Relaxed structures: GeBi2S4

In GeBi2S4, every Bi atom was replaced by As or Sb. Each began in the structure of GeBi2S4, and the atoms and the lattice relaxed within its symmetry.

GeBi2S4 (R-3m), relaxed in rVV10 (our DFT code):
{"group": "R-3m", "cell": {"a": 4.035, "c": 37.535}, "sites": [["Bi", "6c", 0, 0, 0.4256], ["Ge", "3a", 0, 0, 0], ["S", "6c", 0, 0, 0.1316], ["S", "6c", 0, 0, 0.2925]]}

GeBi2S4 (R-3m), relaxed in LDA (CP2K):
{"group": "R-3m", "cell": {"a": 3.915, "c": 36.05}, "sites": [["Bi", "6c", 0, 0, 0.4258], ["Ge", "3a", 0, 0, 0], ["S", "6c", 0, 0, 0.134], ["S", "6c", 0, 0, 0.2931]]}

GeAs2S4 (R-3m), unstable to distortion according to a learned potential, relaxed in rVV10 (our DFT code):
{"group": "R-3m", "cell": {"a": 3.744, "c": 36.546}, "sites": [["As", "6c", 0, 0, 0.4255], ["Ge", "3a", 0, 0, 0], ["S", "6c", 0, 0, 0.1286], ["S", "6c", 0, 0, 0.2887]]}

GeAs2S4 (R-3m), unstable to distortion according to a learned potential, relaxed in LDA (CP2K):
{"group": "R-3m", "cell": {"a": 3.615, "c": 35.139}, "sites": [["As", "6c", 0, 0, 0.425], ["Ge", "3a", 0, 0, 0], ["S", "6c", 0, 0, 0.1296], ["S", "6c", 0, 0, 0.2889]]}

GeSb2S4 (R-3m), relaxed in r2SCAN+rVV10 (our DFT code):
{"group": "R-3m", "cell": {"a": 3.865, "c": 37.284}, "sites": [["Ge", "3a", 0, 0, 0], ["S", "6c", 0, 0, 0.1285], ["S", "6c", 0, 0, 0.2924], ["Sb", "6c", 0, 0, 0.4234]]}

GeSb2S4 (R-3m), relaxed in rVV10 (our DFT code):
{"group": "R-3m", "cell": {"a": 3.948, "c": 37.324}, "sites": [["Ge", "3a", 0, 0, 0], ["S", "6c", 0, 0, 0.1307], ["S", "6c", 0, 0, 0.2914], ["Sb", "6c", 0, 0, 0.4253]]}

GeSb2S4 (R-3m), relaxed in LDA (CP2K):
{"group": "R-3m", "cell": {"a": 3.828, "c": 35.725}, "sites": [["Ge", "3a", 0, 0, 0], ["S", "6c", 0, 0, 0.1331], ["S", "6c", 0, 0, 0.2918], ["Sb", "6c", 0, 0, 0.4256]]}
